Relaxed surfaces of TaP (I41md)

Miller indices refer to the conventional cell with roughly a = 3.3 Å, c = 11.4 Å. A slab's termination, or an adsorbate's site, needn't be the most stable one. Unless it was free, the lattice is the bulk crystal's, which may come from another functional.

A (103) slab (12 P and 12 Ta atoms), relaxed in r2SCAN with the first 8 atoms held:
24
Lattice="3.3238 0 0 -1.6619 7.5693 0 0 0 28.6561" pbc="T T F"
Ta 0 5.334 12.452
Ta 1.662 1.002 13.077
P 1.662 3.527 13.078
P 1.662 6.764 13.703
Ta 0 3.145 14.953
P 1.662 1.337 15.579
Ta 0 6.382 15.578
P 1.662 4.575 16.204
Ta 1.662 2.102 7.682
P 0 0.239 7.835
Ta 1.662 5.352 8.217
P 0 3.603 8.684
Ta 0 7.534 9.867
Ta 1.662 3.186 10.581
P 1.662 5.732 10.588
P 0 1.361 11.189
Ta 0 0.945 17.451
Ta 0 4.209 18.086
P 0 6.707 18.104
P 1.662 2.396 18.632
Ta 1.662 6.302 19.994
Ta 0 1.962 20.419
P 0 4.481 20.621
P 1.662 0.312 21.197

A (112) slab (14 P and 14 Ta atoms), relaxed in r2SCAN with the first 12 atoms held:
28
Lattice="4.7006 0 0 0 6.1613 0 0 0 28.2969" pbc="T T F"
P 0 2.597 11.795
P 3.525 5.677 11.795
Ta 1.175 0.392 12.157
Ta 2.35 3.473 12.157
P 2.35 1.7 13.968
P 1.175 4.781 13.968
Ta 0 2.576 14.329
Ta 3.525 5.657 14.329
P 0 0.804 16.14
P 3.525 3.884 16.14
Ta 2.35 1.68 16.502
Ta 1.175 4.76 16.502
P 3.43 1.303 7.364
P 0.096 4.383 7.364
Ta 1.128 2.182 7.915
Ta 2.397 5.262 7.915
P 1.191 0.404 9.622
P 2.334 3.484 9.622
Ta 3.53 1.29 9.952
Ta 4.696 4.371 9.952
P 1.151 2.985 18.268
P 2.375 6.066 18.268
Ta 0.013 0.782 18.733
Ta 3.513 3.862 18.733
Ta 1.223 2.98 20.649
Ta 2.303 6.061 20.649
P 3.543 2.088 20.71
P 4.683 5.169 20.71

A (001) slab (6 P and 6 Ta atoms), relaxed in r2SCAN with the first 4 atoms held:
12
Lattice="3.3238 0 0 0 3.3238 0 0 0 30.0862" pbc="T T F"
P 1.662 0 13.145
Ta 0 1.662 14.093
P 0 0 15.993
Ta 1.662 1.662 16.941
P 0 1.662 7.403
Ta 1.662 0 8.367
P 1.662 1.662 10.278
Ta 0 0 11.243
P 0 1.662 18.833
Ta 1.662 0 19.79
P 1.662 1.662 21.71
Ta 0 0 22.513

A (110) slab (14 P and 14 Ta atoms), relaxed in r2SCAN:
28
Lattice="4.7006 0 0 -2.3503 5.6954 0 0 0 30.1769" pbc="T T F"
P 1.068 1.883 7.322
Ta 3.43 2.796 7.686
P 0.03 4.806 8.464
Ta 0.034 0.034 8.708
Ta 1.184 2.864 9.757
P 3.566 1.893 9.867
Ta 0.007 5.671 10.938
P 2.357 4.732 10.987
P 1.184 1.898 12.144
Ta -1.165 2.855 12.17
Ta 0.014 0.003 13.327
P 0.016 4.76 13.321
P 3.538 1.9 14.509
Ta 1.19 2.851 14.493
Ta 2.366 0.003 15.684
P 2.363 4.747 15.668
P 1.191 1.913 16.856
Ta -1.162 2.851 16.85
Ta 0.01 0.007 18.007
P 0.009 4.746 18.033
P 3.532 1.884 19.19
Ta 1.182 2.823 19.239
P 2.391 4.741 20.31
Ta 2.359 0.016 20.42
Ta -1.141 2.881 21.469
P 1.205 1.958 21.713
Ta 2.255 5.644 22.491
P -0.107 4.731 22.855

A (105) slab (14 P and 14 Ta atoms), relaxed in r2SCAN with the first 12 atoms held:
28
Lattice="3.3238 0 0 -1.6619 10.074 0 0 0 26.8024" pbc="T T F"
Ta 1.662 4.591 11.208
P 0 2.685 11.366
Ta 0 8.943 11.678
P 1.662 7.036 11.836
Ta 1.662 1.85 13.087
P 1.662 10.017 13.245
Ta 0 6.201 13.557
P 1.662 4.295 13.715
Ta 0 9.182 14.967
P 1.662 7.276 15.124
Ta 0 3.46 15.436
P 1.662 1.553 15.594
P 0 8.186 7.481
Ta 1.662 9.962 7.644
P 0 2.347 7.752
Ta 1.662 4.134 8.331
Ta 1.662 7.408 9.304
P 0 5.526 9.479
Ta 1.662 1.657 9.719
P 1.662 9.822 10.015
Ta 0 6.459 16.883
P 1.662 4.552 16.955
Ta 0 0.771 17.333
P 0 8.9 17.522
Ta 0 3.67 18.571
P 1.662 1.87 18.934
Ta 1.662 7.849 19.044
P 0 6.054 19.414

A (107) slab (16 P and 16 Ta atoms), relaxed in r2SCAN with the first 14 atoms held:
32
Lattice="3.3238 0 0 -1.6619 12.9527 0 0 0 25.6163" pbc="T T F"
Ta 1.662 12.232 10.493
P 1.662 3.1 10.738
Ta 0 5.009 10.859
P 0 7.337 11.835
Ta 1.662 9.247 11.955
P 1.662 0.115 12.2
Ta 0 2.024 12.32
P 0 4.352 13.296
Ta 1.662 6.261 13.416
P 0 10.082 13.661
Ta 1.662 11.991 13.782
P 0 1.367 14.758
Ta 1.662 3.276 14.878
P 0 7.097 15.123
P 1.662 3.345 7.448
P 1.662 9.133 7.728
Ta 0 5.112 7.833
Ta 0 10.869 8.125
P 1.662 0.288 8.779
Ta 0 2.24 9.032
P 1.662 6.154 9.296
Ta 0 8.041 9.379
P 0 10.33 10.442
Ta 1.662 9.032 15.294
P 1.662 11.352 16.267
Ta 1.662 0.35 16.367
P 0 4.23 16.609
Ta 1.662 6.077 16.643
Ta 0 10.136 17.647
Ta 1.662 2.825 17.777
P 1.662 8.315 17.761
P 0 1.06 18.223

A (102) slab (16 P and 16 Ta atoms), relaxed in r2SCAN with the first 12 atoms held:
32
Lattice="3.3238 0 0 0 13.1887 0 0 0 26.3828" pbc="T T F"
P 0 0.751 11.756
P 0 10.642 11.756
Ta 0 4.866 12.234
Ta 0 8.164 12.234
P 1.662 3.21 13.191
P 1.662 6.507 13.191
Ta 1.662 0.732 13.669
Ta 1.662 10.623 13.669
P 0 8.967 14.627
P 0 12.264 14.627
Ta 0 3.191 15.104
Ta 0 6.488 15.104
P 1.662 6.556 7.356
Ta 1.662 4.288 8.039
Ta 1.662 0.759 8.424
P 0 2.545 8.659
P 0 12.09 8.667
Ta 0 6.527 9.335
Ta 0 9.781 9.513
P 1.662 4.906 10.345
P 1.662 8.156 10.283
Ta 1.662 2.4 10.731
Ta 1.662 12.278 10.735
P 1.662 1.522 16.043
P 1.662 4.833 16.001
Ta 1.662 12.237 16.536
Ta 1.662 8.91 16.579
P 0 7.226 17.547
P 0 10.639 17.479
Ta 0 1.661 17.835
Ta 0 4.703 17.841
P 1.662 3.198 18.928
